Relaxed structures: Pm-3m BaNbO3(100) on C2/m Ni3Sn4(001)

3 cells of BaNbO3(100) on 2 of Ni3Sn4(001), with [010] along [010]; the film is strained by −1.0% and −1.1% in the plane and +0.8% along its normal. The learned potential PET-MAD placed the film on the substrate, for up to three pairs of terminations. DFT then relaxed up to 6 Å on each side of the interface, with the rest of the substrate held and the rest of the film rigid, and the same atoms of each slab alone.

The interface (9 Ba, 9 Nb, 18 Ni, 27 O and 24 Sn atoms), relaxed in r2SCAN+rVV10:
87
Lattice="4.0406 0 0 0 12.1352 0 0 0 40.32" pbc="T T F"
Sn 2.02 2.15 7.425
Sn 4.04 8.218 7.425
Ni 0 0.564 7.513
Ni 2.02 6.631 7.513
Sn 4.039 5.04 7.885
Sn 2.019 11.107 7.885
Ni 4.039 2.737 8.934
Ni 2.019 8.804 8.934
Sn 0 0.365 9.96
Sn 2.021 6.432 9.96
Sn 2.019 3.193 10.483
Sn 4.04 9.261 10.483
Ni 0 4.867 10.65
Ni 2.02 10.935 10.65
Ni 2.02 5.277 12.283
Ni 0 11.344 12.283
Sn 2.02 0.915 12.398
Sn 0 6.983 12.398
Sn 0 3.708 13.03
Sn 2.02 9.775 13.03
Ni 0 1.363 13.971
Ni 2.02 7.43 13.971
Sn 2.02 5.085 14.913
Sn 0 11.153 14.913
Sn 2.02 1.81 15.544
Sn 0 7.878 15.544
Ni 0 3.517 15.66
Ni 2.02 9.584 15.66
Ni 2.02 3.929 17.324
Ni 0 9.973 17.331
Sn 4.04 5.619 17.403
Sn 2.02 11.678 17.351
Sn 0 2.391 18.061
Sn 2.02 8.46 18.063
Ni 4.04 0.033 18.892
Ni 2.02 6.106 19.122
Sn 2.02 3.728 19.937
Sn 4.04 9.922 20.029
Sn 2.02 0.318 20.406
Sn 4.04 6.763 20.371
Ni 4.04 2.143 20.719
Ni 2.019 8.366 20.734
Nb 2.019 2.374 22.604
Nb 2.019 10.424 22.584
O 4.039 2.33 22.672
Nb 2.019 6.345 22.679
O 4.039 6.355 22.726
O 2.019 8.394 22.698
O 2.019 0.355 22.847
O 2.019 4.384 22.812
O 4.039 10.451 22.752
Ba 4.039 0.323 24.639
Ba 4.039 8.446 24.648
O 2.019 2.378 24.71
Ba 4.039 4.355 24.679
O 2.019 6.421 24.7
O 2.019 10.425 24.708
Nb 2.019 2.359 26.746
Nb 2.019 10.449 26.736
O 2.019 0.334 26.763
O 4.039 2.361 26.767
O 2.019 4.384 26.765
Nb 2.019 6.407 26.752
O 4.039 6.405 26.764
O 2.019 8.429 26.764
O 4.039 10.445 26.766
Ba 4.038 0.334 28.78
O 2.02 2.36 28.809
Ba 4.038 4.379 28.78
O 2.02 6.405 28.809
Ba 4.038 8.424 28.78
O 2.02 10.45 28.809
O 2.021 0.335 30.876
Nb 2.02 2.358 30.872
O 4.04 2.359 30.875
O 2.021 4.38 30.876
Nb 2.02 6.403 30.872
O 4.04 6.404 30.875
O 2.021 8.425 30.876
Nb 2.02 10.448 30.872
O 4.04 10.449 30.875
Ba 0.005 0.336 32.843
Ba 0.005 4.381 32.843
Ba 0.005 8.427 32.843
O 2.018 2.356 32.905
O 2.018 6.401 32.905
O 2.018 10.446 32.905

The strained slab of Pm-3m BaNbO3(100) alone (9 Ba, 9 Nb and 27 O atoms), relaxed in r2SCAN+rVV10:
45
Lattice="4.0406 0 0 0 12.1352 0 0 0 24" pbc="T T F"
O 2.017 0.329 6.896
O 4.038 2.351 6.871
O 2.017 4.374 6.896
O 4.038 6.396 6.871
O 2.017 8.419 6.896
O 4.038 10.441 6.871
Nb 2.017 2.35 6.968
Nb 2.017 6.395 6.968
Nb 2.017 10.44 6.968
Ba 4.037 0.328 8.853
O 2.017 2.351 8.9
Ba 4.037 4.373 8.853
O 2.017 6.396 8.9
Ba 4.037 8.418 8.853
O 2.017 10.441 8.9
O 2.017 0.328 10.97
Nb 2.017 2.351 10.973
O 4.037 2.351 10.97
O 2.017 4.373 10.97
Nb 2.017 6.396 10.973
O 4.037 6.395 10.97
O 2.017 8.418 10.97
Nb 2.017 10.441 10.973
O 4.037 10.441 10.97
Ba 4.036 0.326 13.005
O 2.018 2.352 13.034
Ba 4.036 4.371 13.005
O 2.018 6.397 13.034
Ba 4.036 8.416 13.005
O 2.018 10.442 13.034
O 2.019 0.327 15.101
Nb 2.018 2.35 15.097
O 4.038 2.351 15.1
O 2.019 4.372 15.101
Nb 2.018 6.395 15.097
O 4.038 6.396 15.1
O 2.019 8.417 15.101
Nb 2.018 10.44 15.097
O 4.038 10.441 15.1
Ba 0.003 0.328 17.068
O 2.016 2.348 17.13
Ba 0.003 4.373 17.068
O 2.016 6.393 17.13
Ba 0.003 8.418 17.068
O 2.016 10.438 17.13

The interface (9 Ba, 9 Nb, 18 Ni, 27 O and 24 Sn atoms), relaxed in r2SCAN+rVV10:
87
Lattice="4.0406 0 0 0 12.1352 0 0 0 40.32" pbc="T T F"
Sn 2.02 2.15 6.885
Sn 4.04 8.218 6.885
Ni 0 0.564 6.973
Ni 2.02 6.631 6.973
Sn 4.039 5.04 7.345
Sn 2.019 11.107 7.345
Ni 4.039 2.737 8.394
Ni 2.019 8.804 8.394
Sn 0 0.365 9.42
Sn 2.021 6.432 9.42
Sn 2.019 3.193 9.943
Sn 4.04 9.261 9.943
Ni 0 4.867 10.11
Ni 2.02 10.935 10.11
Ni 2.02 5.277 11.743
Ni 0 11.344 11.743
Sn 2.02 0.915 11.858
Sn 0 6.983 11.858
Sn 0 3.708 12.49
Sn 2.02 9.775 12.49
Ni 0 1.363 13.431
Ni 2.02 7.43 13.431
Sn 2.02 5.085 14.373
Sn 0 11.153 14.373
Sn 2.02 1.81 15.004
Sn 0 7.878 15.004
Ni 0 3.517 15.12
Ni 2.02 9.584 15.12
Ni 2.02 3.923 16.791
Ni 0 9.981 16.78
Sn 2.02 11.655 16.912
Sn 0 5.593 16.96
Sn 0 2.345 17.427
Sn 2.02 8.396 17.419
Ni 0 12.114 18.409
Ni 2.02 6.055 18.478
Sn 2.02 3.711 19.512
Sn 0 9.794 19.492
Ni 0 2.086 19.852
Ni 2.02 8.216 19.857
Sn 2.02 0.43 19.958
Sn 0 6.6 20.018
Ba 2.019 10.208 22.846
Ba 2.019 2.154 23.007
Ba 2.02 6.167 22.952
O 4.039 0.059 23.271
O 4.039 4.157 23.275
O 4.039 8.259 23.276
O 2.018 0.112 25.239
Nb 4.039 0.096 25.158
O 4.039 2.128 25.219
O 2.018 4.159 25.235
Nb 4.039 4.161 25.17
O 4.039 6.184 25.228
O 2.018 8.196 25.231
Nb 4.039 8.208 25.16
O 4.039 10.222 25.275
O 4.039 0.118 27.266
Ba 2.019 2.127 27.264
O 4.039 4.155 27.26
Ba 2.019 6.183 27.264
O 4.039 8.194 27.267
Ba 2.019 10.223 27.261
O 2.018 0.111 29.329
Nb 4.039 0.11 29.322
O 4.039 2.133 29.33
O 2.018 4.156 29.329
Nb 4.039 4.155 29.322
O 4.039 6.178 29.33
O 2.018 8.201 29.329
Nb 4.039 8.2 29.322
O 4.039 10.223 29.33
O 4.039 0.109 31.399
Ba 2.015 2.131 31.428
O 4.039 4.154 31.399
Ba 2.015 6.176 31.428
O 4.039 8.2 31.399
Ba 2.015 10.221 31.428
Nb 4.036 0.112 33.349
Nb 4.036 4.157 33.349
Nb 4.036 8.202 33.349
O 2.015 0.111 33.424
O 4.037 2.133 33.423
O 2.015 4.155 33.424
O 4.037 6.178 33.423
O 2.015 8.201 33.424
O 4.037 10.223 33.423

The strained slab of Pm-3m BaNbO3(100) alone (9 Ba, 9 Nb and 27 O atoms), relaxed in r2SCAN+rVV10:
45
Lattice="4.0406 0 0 0 12.1352 0 0 0 24" pbc="T T F"
O 4.039 0.105 6.92
Ba 2.02 2.129 6.897
O 4.039 4.151 6.92
Ba 2.02 6.174 6.897
O 4.039 8.195 6.92
Ba 2.02 10.219 6.897
O 2.019 0.106 8.9
Nb 4.04 0.106 8.901
O 4.04 2.128 8.909
O 2.019 4.151 8.9
Nb 4.04 4.151 8.901
O 4.04 6.173 8.909
O 2.019 8.196 8.9
Nb 4.04 8.196 8.901
O 4.04 10.219 8.909
O 4.039 0.106 10.955
Ba 2.019 2.128 11.016
O 4.039 4.151 10.955
Ba 2.019 6.173 11.016
O 4.039 8.196 10.955
Ba 2.019 10.219 11.016
O 2.019 0.107 13.034
Nb 4.04 0.106 13.027
O 4.04 2.129 13.035
O 2.019 4.152 13.034
Nb 4.04 4.151 13.027
O 4.04 6.174 13.035
O 2.019 8.197 13.034
Nb 4.04 8.196 13.027
O 4.04 10.219 13.035
O 4.04 0.105 15.104
Ba 2.016 2.127 15.133
O 4.04 4.151 15.104
Ba 2.016 6.172 15.133
O 4.04 8.195 15.104
Ba 2.016 10.217 15.133
O 2.016 0.106 17.128
Nb 4.037 0.108 17.054
O 4.038 2.129 17.128
O 2.016 4.152 17.128
Nb 4.037 4.153 17.054
O 4.038 6.174 17.128
O 2.016 8.197 17.128
Nb 4.037 8.198 17.054
O 4.038 10.219 17.128
